Relaxed structures: P4bm Ba2TiSi2O8(100) on P63/mmc MoSe2(0001)

2 cells of Ba2TiSi2O8(100) on 9 of MoSe2(0001), with [011] along [11-20]; the film is strained by +0.8% and −3.7% in the plane and +0.9% along its normal. The learned potential PET-MAD placed the film on the substrate, for up to three pairs of terminations. DFT then relaxed up to 6 Å on each side of the interface, with the rest of the substrate held and the rest of the film rigid, and the same atoms of each slab alone.

The interface (20 Ba, 36 Mo, 80 O, 72 Se, 20 Si and 10 Ti atoms), relaxed in r2SCAN+rVV10:
238
Lattice="9.9299 0 0 -4.9649 8.5995 0 0 0 61.44" pbc="T T F"
Se 1.66 0.955 6.929
Se 4.97 0.955 6.929
Se 8.28 0.955 6.929
Se 0.005 3.822 6.929
Se 3.315 3.822 6.929
Se 6.625 3.822 6.929
Se -1.65 6.688 6.929
Se 1.66 6.688 6.929
Se 4.97 6.688 6.929
Mo 0.003 1.91 8.584
Mo 3.313 1.91 8.584
Mo 6.623 1.91 8.584
Mo -1.652 4.777 8.584
Mo 1.658 4.777 8.584
Mo 4.968 4.777 8.584
Mo -3.307 7.643 8.584
Mo 0.003 7.643 8.584
Mo 3.313 7.643 8.584
Se 1.657 0.954 10.233
Se 4.967 0.954 10.233
Se 8.277 0.954 10.233
Se 0.002 3.82 10.233
Se 3.312 3.82 10.233
Se 6.622 3.82 10.233
Se -1.653 6.687 10.233
Se 1.657 6.687 10.233
Se 4.967 6.687 10.233
Se 0 1.911 13.518
Se 3.31 1.911 13.518
Se 6.62 1.911 13.518
Se -1.655 4.777 13.518
Se 1.655 4.777 13.518
Se 4.965 4.777 13.518
Se -3.31 7.644 13.518
Se 0 7.644 13.518
Se 3.31 7.644 13.518
Mo 1.655 0.956 15.177
Mo 4.965 0.956 15.177
Mo 8.275 0.956 15.177
Mo 0 3.822 15.177
Mo 3.31 3.822 15.177
Mo 6.62 3.822 15.177
Mo -1.655 6.689 15.177
Mo 1.655 6.689 15.177
Mo 4.965 6.689 15.177
Se 0 1.911 16.836
Se 3.31 1.911 16.836
Se 6.62 1.911 16.836
Se -1.655 4.777 16.836
Se 1.655 4.777 16.836
Se 4.965 4.777 16.836
Se -3.31 7.644 16.836
Se 0 7.644 16.836
Se 3.31 7.644 16.836
Se 1.655 0.956 20.081
Se 4.965 0.956 20.081
Se 8.275 0.956 20.081
Se 0 3.822 20.081
Se 3.31 3.822 20.081
Se 6.62 3.822 20.081
Se -1.655 6.689 20.081
Se 1.655 6.689 20.081
Se 4.965 6.689 20.081
Mo 0 1.911 21.74
Mo 3.31 1.911 21.74
Mo 6.62 1.911 21.74
Mo -1.655 4.777 21.74
Mo 1.655 4.777 21.74
Mo 4.965 4.777 21.74
Mo -3.31 7.644 21.74
Mo 0 7.644 21.74
Mo 3.31 7.644 21.74
Se 1.655 0.956 23.399
Se 4.965 0.956 23.399
Se 8.275 0.956 23.399
Se 0 3.822 23.399
Se 3.31 3.822 23.399
Se 6.62 3.822 23.399
Se -1.655 6.689 23.399
Se 1.655 6.689 23.399
Se 4.965 6.689 23.399
Se 0.015 1.931 26.665
Se 3.319 1.929 26.678
Se 6.618 1.93 26.665
Se -1.657 4.801 26.679
Se 1.665 4.789 26.674
Se 4.963 4.789 26.662
Se -3.302 7.667 26.661
Se -0.001 7.665 26.672
Se 3.311 7.659 26.66
Mo 1.664 0.97 28.33
Mo 4.97 0.974 28.334
Mo 8.285 0.975 28.309
Mo 0.008 3.837 28.325
Mo 3.322 3.838 28.339
Mo 6.607 3.84 28.329
Mo -1.66 6.722 28.334
Mo 1.657 6.705 28.32
Mo 4.973 6.704 28.31
Se 0.004 1.925 29.984
Se 3.315 1.927 30.003
Se 6.646 1.925 29.965
Se -1.659 4.796 29.956
Se 1.66 4.798 29.989
Se 4.968 4.81 29.993
Se -3.321 7.662 29.988
Se 0.011 7.655 29.982
Se 3.317 7.664 29.973
O 5.434 3.087 32.45
O -1.775 7.466 32.56
Ba 5.716 0.72 33.209
Ba -1.559 5.05 33.344
Si 5.095 4.018 33.695
O 5.959 5.354 33.825
Si -2.341 8.341 33.773
O 3.39 1.126 33.957
O 3.5 4.339 34.036
O -3.964 8.563 34.033
O 5.616 3.031 35.031
Ti -0.088 1.101 35.068
O 7.932 1.608 35.1
Ti 2.408 5.417 35.086
O 0.486 5.918 35.112
O -1.846 7.348 35.116
O 0.697 2.563 35.3
O 3.214 6.868 35.347
Si 7.052 2.818 35.844
O -2.06 4.19 35.849
O 0.446 8.499 35.826
Si -0.377 7.136 35.871
Ba 5.991 6.201 36.28
Ba 3.595 1.887 36.377
O 0.152 0.241 36.718
O 2.641 4.533 36.721
O 6.619 2.368 37.357
O -0.766 6.678 37.386
Ba -0.136 4.038 37.681
Ba 2.35 8.344 37.68
Si 0.928 0.537 38.134
Si 3.412 4.838 38.138
O 1.675 1.927 38.169
O 4.163 6.225 38.17
O 4.312 3.547 38.522
O -3.136 7.847 38.522
O 4.399 0.316 39.188
O 9.6 0.542 39.187
Ti 6.126 3.115 39.186
O 6.882 4.615 39.188
O 2.153 4.842 39.187
Ti -1.322 7.415 39.186
O 7.39 1.754 39.843
O -0.057 6.054 39.843
O -0.206 2.987 40.246
O 2.277 7.286 40.246
Si 8.947 1.609 40.281
Si 1.499 5.909 40.281
Ba 2.527 2.503 40.659
Ba 5.01 6.803 40.659
O 5.289 2.982 40.972
O -2.158 7.282 40.972
O 9.011 0.833 41.704
O 1.563 5.133 41.704
Ba 6.248 0.356 42.014
Ba -1.2 4.656 42.014
O 3.516 0.836 42.431
Si 5.222 3.757 42.396
O 5.999 5.136 42.431
Si -2.226 8.057 42.396
O 3.665 3.901 42.831
O -3.783 8.201 42.831
Ti -0.079 0.965 43.488
O 0.678 2.464 43.485
O 5.876 2.692 43.49
Ti 2.403 5.264 43.488
O 3.161 6.763 43.485
O -1.571 6.992 43.49
O 8.037 1.397 44.155
O 0.589 5.697 44.155
Si 7.124 2.667 44.588
O -2.072 4.068 44.563
Si -0.323 6.966 44.588
O 0.41 8.368 44.563
Ba 3.648 1.868 44.986
Ba 6.131 6.168 44.986
O 0.231 0.175 45.271
O 2.713 4.475 45.271
O 6.435 2.326 46.018
O -1.012 6.626 46.018
Ba -0.073 4.019 46.303
Ba 2.41 8.319 46.303
Si 0.917 0.517 46.701
O 1.651 1.919 46.725
Si 3.4 4.817 46.701
O 4.133 6.218 46.725
O 4.312 3.547 47.136
O -3.136 7.847 47.136
O 4.399 0.316 47.801
O 9.6 0.542 47.8
Ti 6.126 3.115 47.8
O 6.882 4.615 47.801
O 2.153 4.842 47.8
Ti -1.322 7.415 47.8
O 7.39 1.754 48.457
O -0.057 6.054 48.457
Si 8.96 1.628 48.845
O -0.17 2.985 48.798
Si 1.513 5.928 48.845
O 2.313 7.284 48.798
Ba 2.607 2.443 49.318
Ba 5.09 6.743 49.318
O 5.216 3.171 49.622
O -2.231 7.471 49.622
O 9.076 0.812 50.26
O 1.629 5.112 50.26
Ba 6.333 0.282 50.649
Ba -1.114 4.582 50.649
Si 5.384 3.769 51.142
Si -2.064 8.069 51.142
O 3.672 0.864 51.163
O 6.155 5.164 51.163
O 0.888 2.455 51.658
O 3.37 6.755 51.658
Ti 0.024 1.04 51.903
O 6.295 2.62 51.932
O 3.884 3.919 51.874
Ti 2.506 5.34 51.903
O -1.153 6.92 51.932
O -3.563 8.219 51.874
O 8.446 1.413 52.954
O 0.999 5.713 52.954
O -1.706 4.05 53.068
O 0.777 8.35 53.068
Si 7.425 2.683 53.264
Si -0.023 6.983 53.264
Ba 4.303 1.575 53.788
Ba -3.144 5.874 53.788
O 6.421 2.7 54.5
O -1.026 7 54.5

The strained slab of P4bm Ba2TiSi2O8(100) alone (20 Ba, 80 O, 20 Si and 10 Ti atoms), relaxed in r2SCAN+rVV10:
130
Lattice="9.9299 0 0 -4.9649 8.5995 0 0 0 35.84" pbc="T T F"
O 5.624 3.178 6.928
O -1.823 7.478 6.928
Ba 5.736 0.79 7.65
Ba -1.712 5.09 7.65
Si 5.11 4.051 8.157
Si -2.337 8.351 8.157
O 3.415 1.127 8.349
O 5.897 5.427 8.349
O 1.012 0.006 8.444
O 3.494 4.306 8.444
Ti -0.077 1.102 9.501
O 7.934 1.607 9.52
O 5.607 3.047 9.495
Ti 2.405 5.402 9.501
O 0.486 5.906 9.52
O -1.84 7.347 9.495
O 0.72 2.554 9.76
O 3.202 6.854 9.76
O -2.039 4.195 10.233
O 0.443 8.494 10.233
Si 7.068 2.828 10.265
Si -0.38 7.127 10.265
Ba 3.574 1.886 10.782
Ba 6.057 6.186 10.782
O 0.158 0.229 11.144
O 2.64 4.529 11.144
O 6.659 2.384 11.787
O -0.788 6.684 11.787
Ba -0.129 4.043 12.086
Ba 2.353 8.343 12.086
Si 0.93 0.539 12.557
O 1.677 1.929 12.595
Si 3.412 4.839 12.557
O 4.16 6.228 12.595
O 4.315 3.55 12.944
O -3.133 7.85 12.944
O 4.403 0.319 13.609
O 9.604 0.545 13.609
Ti 6.129 3.118 13.608
O 6.885 4.619 13.609
O 2.156 4.845 13.609
Ti -1.318 7.418 13.608
O 7.394 1.757 14.265
O -0.054 6.057 14.265
Si 8.95 1.612 14.702
O -0.202 2.99 14.667
Si 1.503 5.912 14.702
O 2.28 7.29 14.667
Ba 2.531 2.506 15.081
Ba 5.013 6.806 15.081
O 5.292 2.986 15.394
O -2.155 7.285 15.394
O 9.014 0.836 16.126
O 1.566 5.136 16.126
Ba 6.251 0.359 16.435
Ba -1.196 4.659 16.435
Si 5.225 3.761 16.818
Si -2.222 8.06 16.818
O 3.519 0.839 16.852
O 6.002 5.139 16.852
O 3.668 3.904 17.253
O -3.779 8.204 17.253
Ti -0.076 0.968 17.91
O 0.682 2.467 17.907
O 5.879 2.695 17.912
Ti 2.406 5.268 17.91
O 3.164 6.767 17.907
O -1.568 6.995 17.912
O 8.04 1.4 18.577
O 0.592 5.7 18.577
Si 7.127 2.67 19.01
O -2.069 4.072 18.985
Si -0.32 6.97 19.01
O 0.414 8.371 18.985
Ba 3.652 1.871 19.408
Ba 6.134 6.171 19.408
O 0.234 0.179 19.693
O 2.716 4.478 19.693
O 6.439 2.329 20.439
O -1.009 6.629 20.439
Ba -0.069 4.023 20.725
Ba 2.413 8.322 20.725
Si 0.92 0.52 21.123
O 1.654 1.922 21.147
Si 3.403 4.82 21.123
O 4.137 6.222 21.147
O 4.315 3.55 21.558
O -3.133 7.85 21.558
O 4.403 0.319 22.223
O 9.604 0.545 22.222
Ti 6.129 3.118 22.221
O 6.885 4.619 22.223
O 2.156 4.845 22.222
Ti -1.318 7.418 22.221
O 7.394 1.757 22.878
O -0.054 6.057 22.878
O -0.166 2.988 23.22
O 2.316 7.287 23.22
Si 8.964 1.631 23.267
Si 1.516 5.931 23.267
Ba 2.611 2.446 23.74
Ba 5.093 6.746 23.74
O 5.22 3.175 24.044
O -2.228 7.474 24.044
O 9.079 0.815 24.681
O 1.632 5.115 24.681
Ba 6.337 0.286 25.07
Ba -1.111 4.585 25.07
O 3.675 0.867 25.584
Si 5.387 3.772 25.564
O 6.158 5.167 25.584
Si -2.06 8.072 25.564
O 0.891 2.458 26.08
O 3.374 6.758 26.08
Ti 0.027 1.043 26.325
O 3.888 3.922 26.296
Ti 2.509 5.343 26.325
O -3.56 8.222 26.296
O 6.298 2.624 26.353
O -1.15 6.923 26.353
O 8.45 1.416 27.376
O 1.002 5.716 27.376
O -1.702 4.053 27.489
O 0.78 8.353 27.489
Si 7.428 2.686 27.686
Si -0.019 6.986 27.686
Ba 4.306 1.578 28.209
Ba -3.141 5.878 28.209
O 6.424 2.704 28.922
O -1.023 7.003 28.922
